Relaxed surfaces of VMgO2 (I41/amd)

Miller indices refer to the conventional cell with roughly a = 4.3 Å, c = 8.5 Å. A slab's termination, or an adsorbate's site, needn't be the most stable one. Unless it was free, the lattice is the bulk crystal's, which may come from another functional.

A (100) slab with CO added as an adsorbate (1 C, 16 Mg, 33 O and 16 V atoms), relaxed in r2SCAN+U with the first 16 atoms held:
66
Lattice="-8.5755 0 0 -4.2878 -8.4613 0 0 0 20.9916" pbc="T T F"
V -8.582 -8.452 6.048
V -4.295 -8.453 6.048
V -10.724 -6.355 6.047
V -6.436 -6.354 6.047
O -6.441 -4.182 6.013
O -2.153 -4.183 6.013
O -8.579 -2.161 6.013
O -4.29 -2.161 6.012
O -8.584 -6.269 6.078
O -4.296 -6.268 6.075
Mg -8.581 -4.218 6.101
Mg -4.292 -4.218 6.1
Mg -6.438 -2.126 6.1
Mg -2.15 -2.127 6.1
O -6.435 -0.076 6.077
O -2.147 -0.076 6.074
O -8.583 -8.408 8.161
O -4.295 -8.408 8.157
O -10.722 -6.398 8.159
O -6.436 -6.398 8.161
Mg -8.582 -6.343 8.173
Mg -4.294 -6.343 8.171
O -8.58 -4.275 8.202
O -4.292 -4.274 8.201
V -6.439 -4.233 8.17
V -2.15 -4.233 8.169
V -8.58 -2.112 8.169
O -6.438 -2.07 8.201
V -4.293 -2.112 8.169
O -2.151 -2.07 8.201
Mg -6.436 -0.001 8.171
Mg -2.15 -0.001 8.17
V -8.581 -8.457 10.327
V -10.723 -6.343 10.324
O -8.582 -6.303 10.3
V -6.44 -6.343 10.327
O -4.296 -6.301 10.286
Mg -8.581 -4.237 10.322
O -6.438 -4.18 10.333
Mg -4.293 -4.233 10.319
O -2.154 -4.178 10.331
O -8.579 -2.166 10.328
O -4.292 -2.166 10.332
Mg -6.437 -2.114 10.319
Mg -2.149 -2.114 10.317
O -6.435 -0.045 10.289
O -2.148 -0.044 10.289
V -0.005 -0.002 10.318
Mg -10.73 -8.451 12.386
Mg -6.427 -8.454 12.382
Mg -4.289 -6.358 12.388
O -8.58 -4.29 12.4
O -4.292 -4.304 12.417
V -6.436 -4.22 12.442
V -2.151 -4.22 12.442
V -8.579 -2.125 12.438
V -4.29 -2.126 12.442
O -6.438 -2.042 12.416
O -2.151 -2.04 12.414
O -8.584 -8.429 12.478
O -4.295 -8.416 12.475
O -10.735 -6.394 12.474
O -6.413 -6.395 12.476
Mg -8.595 -6.346 12.456
C -8.264 -6.655 14.795
O -7.906 -7.059 15.789

A (100) slab with CO added as an adsorbate (1 C, 16 Mg, 33 O and 16 V atoms), relaxed in r2SCAN+U with the first 16 atoms held:
66
Lattice="-8.5755 0 0 -4.2878 -8.4613 0 0 0 20.9916" pbc="T T F"
V -8.582 -8.452 6.048
V -4.295 -8.453 6.048
V -10.724 -6.355 6.047
V -6.436 -6.354 6.047
O -6.441 -4.182 6.013
O -2.153 -4.183 6.013
O -8.579 -2.161 6.013
O -4.29 -2.161 6.012
O -8.584 -6.269 6.078
O -4.296 -6.268 6.075
Mg -8.581 -4.218 6.101
Mg -4.292 -4.218 6.1
Mg -6.438 -2.126 6.1
Mg -2.15 -2.127 6.1
O -6.435 -0.076 6.077
O -2.147 -0.076 6.074
O -8.583 -8.407 8.157
O -4.295 -8.407 8.157
O -10.723 -6.397 8.155
O -6.435 -6.396 8.155
Mg -8.581 -6.343 8.169
Mg -4.295 -6.343 8.168
O -8.582 -4.273 8.202
O -4.29 -4.273 8.201
V -6.438 -4.231 8.171
V -2.15 -4.234 8.184
V -8.58 -2.11 8.17
O -6.439 -2.069 8.201
V -4.293 -2.11 8.169
O -2.151 -2.072 8.203
Mg -6.437 0 8.17
Mg -2.149 0 8.17
V -8.582 -8.46 10.318
V -4.294 -8.46 10.318
V -10.724 -6.337 10.314
O -8.582 -6.3 10.283
V -6.437 -6.338 10.316
O -4.295 -6.3 10.283
Mg -8.588 -4.229 10.316
O -6.439 -4.174 10.333
Mg -4.285 -4.229 10.316
O -8.577 -2.162 10.332
O -4.293 -2.162 10.332
Mg -6.438 -2.11 10.319
Mg -2.15 -2.115 10.316
O -6.436 -0.04 10.288
O -2.148 -0.039 10.285
O -2.151 -4.18 10.377
Mg -10.724 -8.44 12.39
Mg -6.436 -8.442 12.386
O -10.722 -6.37 12.445
Mg -8.584 -6.349 12.387
Mg -4.292 -6.349 12.386
O -8.594 -4.296 12.375
O -4.276 -4.296 12.375
V -6.439 -4.215 12.442
V -8.579 -2.119 12.444
V -4.293 -2.119 12.444
O -6.441 -2.035 12.417
O -2.151 -2.04 12.373
O -8.586 -8.409 12.475
O -4.294 -8.41 12.475
O -6.434 -6.383 12.471
V -2.151 -4.196 12.578
C -2.149 -4.091 14.589
O -2.149 -3.997 15.734

A (100) slab with H2O added as an adsorbate (2 H, 16 Mg, 33 O and 16 V atoms), relaxed in r2SCAN+U with the first 16 atoms held:
67
Lattice="-8.5755 0 0 -4.2878 -8.4613 0 0 0 20.9916" pbc="T T F"
V -8.582 -8.452 6.048
V -4.295 -8.453 6.048
V -10.724 -6.355 6.047
V -6.436 -6.354 6.047
O -6.441 -4.182 6.013
O -2.153 -4.183 6.013
O -8.579 -2.161 6.013
O -4.29 -2.161 6.012
O -8.584 -6.269 6.078
O -4.296 -6.268 6.075
Mg -8.581 -4.218 6.101
Mg -4.292 -4.218 6.1
Mg -6.438 -2.126 6.1
Mg -2.15 -2.127 6.1
O -6.435 -0.076 6.077
O -2.147 -0.076 6.074
O -8.584 -8.409 8.16
O -4.294 -8.407 8.16
O -10.724 -6.399 8.16
O -6.435 -6.399 8.155
Mg -8.582 -6.343 8.17
Mg -4.294 -6.342 8.17
O -8.582 -4.274 8.201
O -4.293 -4.275 8.203
V -6.439 -4.234 8.172
V -2.152 -4.233 8.171
V -8.578 -2.112 8.169
O -6.439 -2.069 8.204
V -4.295 -2.114 8.17
O -2.151 -2.07 8.201
Mg -6.436 -0.002 8.172
Mg -2.149 -0.001 8.169
V -4.291 -8.46 10.321
V -10.723 -6.339 10.323
O -8.583 -6.304 10.286
V -6.437 -6.341 10.317
O -4.293 -6.296 10.294
Mg -8.574 -4.233 10.319
O -6.442 -4.181 10.33
Mg -4.303 -4.231 10.33
O -2.157 -4.173 10.333
O -8.572 -2.163 10.333
O -4.299 -2.17 10.334
Mg -6.438 -2.119 10.331
Mg -2.146 -2.113 10.314
O -6.434 -0.046 10.296
V -4.292 -0.001 10.321
O -2.146 -0.047 10.284
Mg -10.722 -8.435 12.394
Mg -6.427 -8.438 12.385
Mg -4.3 -6.356 12.389
Mg -8.568 -6.345 12.394
O -8.592 -4.298 12.39
V -2.145 -4.221 12.444
V -8.586 -2.121 12.439
V -4.267 -2.094 12.433
O -2.147 -2.027 12.416
O -8.576 -8.408 12.481
O -4.293 -8.411 12.479
O -10.718 -6.386 12.481
O -6.428 -6.401 12.461
O -4.284 -4.297 12.451
V -6.445 -4.215 12.49
O -6.431 -2.02 12.459
H -6.233 -2.896 14.495
H -5.196 -4.017 14.61
O -6.147 -3.845 14.685

A (100) slab with H2O added as an adsorbate (2 H, 16 Mg, 33 O and 16 V atoms), relaxed in r2SCAN+U with the first 16 atoms held:
67
Lattice="-8.5755 0 0 -4.2878 -8.4613 0 0 0 20.9916" pbc="T T F"
V -8.582 -8.452 6.048
V -4.295 -8.453 6.048
V -10.724 -6.355 6.047
V -6.436 -6.354 6.047
O -6.441 -4.182 6.013
O -2.153 -4.183 6.013
O -8.579 -2.161 6.013
O -4.29 -2.161 6.012
O -8.584 -6.269 6.078
O -4.296 -6.268 6.075
Mg -8.581 -4.218 6.101
Mg -4.292 -4.218 6.1
Mg -6.438 -2.126 6.1
Mg -2.15 -2.127 6.1
O -6.435 -0.076 6.077
O -2.147 -0.076 6.074
O -8.582 -8.407 8.158
O -4.296 -8.408 8.158
O -10.722 -6.398 8.157
O -6.438 -6.398 8.165
Mg -8.581 -6.343 8.176
Mg -4.295 -6.344 8.171
O -8.58 -4.276 8.204
O -4.292 -4.275 8.201
V -6.44 -4.234 8.168
V -2.148 -4.233 8.169
V -8.58 -2.114 8.17
O -6.438 -2.071 8.2
V -4.292 -2.111 8.168
O -2.15 -2.07 8.201
Mg -6.436 0 8.169
Mg -2.15 0 8.17
V -8.582 -8.46 10.322
V -10.722 -6.344 10.321
O -8.583 -6.301 10.311
V -6.439 -6.343 10.336
O -4.296 -6.299 10.287
Mg -8.582 -4.239 10.332
O -6.445 -4.18 10.33
Mg -4.289 -4.233 10.313
O -2.148 -4.176 10.333
O -8.578 -2.169 10.33
O -4.292 -2.172 10.329
Mg -6.438 -2.111 10.313
Mg -2.148 -2.113 10.316
O -6.436 -0.045 10.287
O -2.146 -0.043 10.29
V -0.005 -0.001 10.319
Mg -10.724 -8.45 12.39
Mg -6.433 -8.454 12.382
Mg -4.28 -6.362 12.39
O -8.578 -4.281 12.426
O -4.29 -4.303 12.42
V -6.411 -4.203 12.428
V -2.163 -4.215 12.44
V -8.579 -2.109 12.439
V -4.288 -2.115 12.438
O -6.435 -2.037 12.407
O -2.151 -2.037 12.412
O -8.582 -8.428 12.464
O -4.293 -8.418 12.477
O -10.744 -6.392 12.466
Mg -8.626 -6.378 12.482
O -6.396 -6.391 12.51
H -8.341 -5.041 14.337
H -7.286 -6.147 14.376
O -8.215 -5.969 14.608

A (100) slab with H2O added as an adsorbate (2 H, 16 Mg, 33 O and 16 V atoms), relaxed in r2SCAN+U with the first 16 atoms held:
67
Lattice="-8.5755 0 0 -4.2878 -8.4613 0 0 0 20.9916" pbc="T T F"
V -8.582 -8.452 6.048
V -4.295 -8.453 6.048
V -10.724 -6.355 6.047
V -6.436 -6.354 6.047
O -6.441 -4.182 6.013
O -2.153 -4.183 6.013
O -8.579 -2.161 6.013
O -4.29 -2.161 6.012
O -8.584 -6.269 6.078
O -4.296 -6.268 6.075
Mg -8.581 -4.218 6.101
Mg -4.292 -4.218 6.1
Mg -6.438 -2.126 6.1
Mg -2.15 -2.127 6.1
O -6.435 -0.076 6.077
O -2.147 -0.076 6.074
O -8.584 -8.409 8.16
O -4.293 -8.407 8.16
O -10.723 -6.399 8.16
O -6.435 -6.399 8.155
Mg -8.582 -6.343 8.17
Mg -4.294 -6.342 8.17
O -8.581 -4.273 8.201
O -4.292 -4.274 8.202
V -6.438 -4.235 8.173
V -2.151 -4.233 8.17
V -8.578 -2.111 8.169
O -6.439 -2.07 8.205
V -4.295 -2.113 8.169
O -2.151 -2.07 8.202
Mg -6.436 -0.002 8.173
Mg -2.149 0 8.169
V -8.581 -8.46 10.323
V -4.292 -8.458 10.323
V -10.723 -6.338 10.323
O -8.583 -6.302 10.287
V -6.436 -6.342 10.318
O -4.293 -6.298 10.29
Mg -8.573 -4.232 10.319
O -6.439 -4.182 10.333
Mg -4.302 -4.231 10.325
O -2.154 -4.171 10.33
O -8.568 -2.161 10.334
O -4.304 -2.166 10.333
Mg -6.438 -2.12 10.329
Mg -2.147 -2.112 10.312
O -6.434 -0.048 10.301
O -2.147 -0.047 10.286
Mg -10.724 -8.426 12.396
Mg -6.429 -8.435 12.387
Mg -8.57 -6.344 12.394
Mg -4.302 -6.346 12.39
O -8.59 -4.295 12.391
O -4.282 -4.293 12.418
V -2.145 -4.222 12.44
V -8.596 -2.12 12.44
V -4.261 -2.104 12.43
O -2.149 -2.029 12.417
O -8.577 -8.407 12.482
O -4.295 -8.407 12.48
O -10.72 -6.384 12.482
O -6.432 -6.399 12.464
V -6.445 -4.222 12.494
O -6.434 -2.014 12.487
H -6.37 -2.72 14.175
O -6.435 -3.581 14.661
H -5.567 -3.737 15.047

A (100) slab (16 Mg, 32 O and 16 V atoms), relaxed in r2SCAN+U with the first 16 atoms held:
64
Lattice="-8.5755 0 0 -4.2878 -8.4613 0 0 0 20.9916" pbc="T T F"
V -8.582 -8.452 6.048
V -4.295 -8.453 6.048
V -10.724 -6.355 6.047
V -6.436 -6.354 6.047
O -6.441 -4.182 6.013
O -2.153 -4.183 6.013
O -8.579 -2.161 6.013
O -4.29 -2.161 6.012
O -8.584 -6.269 6.078
O -4.296 -6.268 6.075
Mg -8.581 -4.218 6.101
Mg -4.292 -4.218 6.1
Mg -6.438 -2.126 6.1
Mg -2.15 -2.127 6.1
O -6.435 -0.076 6.077
O -2.147 -0.076 6.074
O -8.583 -8.408 8.159
O -4.295 -8.408 8.159
O -10.723 -6.398 8.159
O -6.435 -6.398 8.159
Mg -8.582 -6.343 8.171
Mg -4.294 -6.343 8.17
O -8.58 -4.274 8.202
O -4.292 -4.274 8.202
V -6.438 -4.233 8.17
V -2.15 -4.232 8.17
V -8.581 -2.112 8.17
O -6.439 -2.07 8.202
V -4.293 -2.112 8.17
O -2.151 -2.07 8.202
Mg -6.437 -0.001 8.17
Mg -2.149 -0.001 8.17
V -10.725 -6.342 10.322
O -8.583 -6.301 10.29
V -6.437 -6.343 10.322
O -4.295 -6.3 10.29
Mg -8.58 -4.232 10.322
O -6.44 -4.178 10.333
Mg -4.293 -4.232 10.322
O -2.151 -4.177 10.333
O -8.579 -2.167 10.333
O -4.292 -2.167 10.333
Mg -6.438 -2.113 10.32
Mg -2.15 -2.112 10.321
O -6.436 -0.044 10.29
V -4.294 -0.001 10.322
O -2.148 -0.044 10.29
V -0.006 -0.001 10.322
Mg -10.724 -8.448 12.392
Mg -6.436 -8.448 12.392
Mg -8.583 -6.356 12.393
Mg -4.294 -6.356 12.392
O -8.579 -4.306 12.417
O -4.291 -4.306 12.417
V -6.438 -4.22 12.443
V -2.151 -4.22 12.445
V -8.58 -2.123 12.444
V -4.292 -2.122 12.443
O -6.439 -2.038 12.416
O -2.152 -2.037 12.417
O -8.585 -8.413 12.479
O -4.295 -8.413 12.479
O -10.723 -6.391 12.479
O -6.435 -6.393 12.479
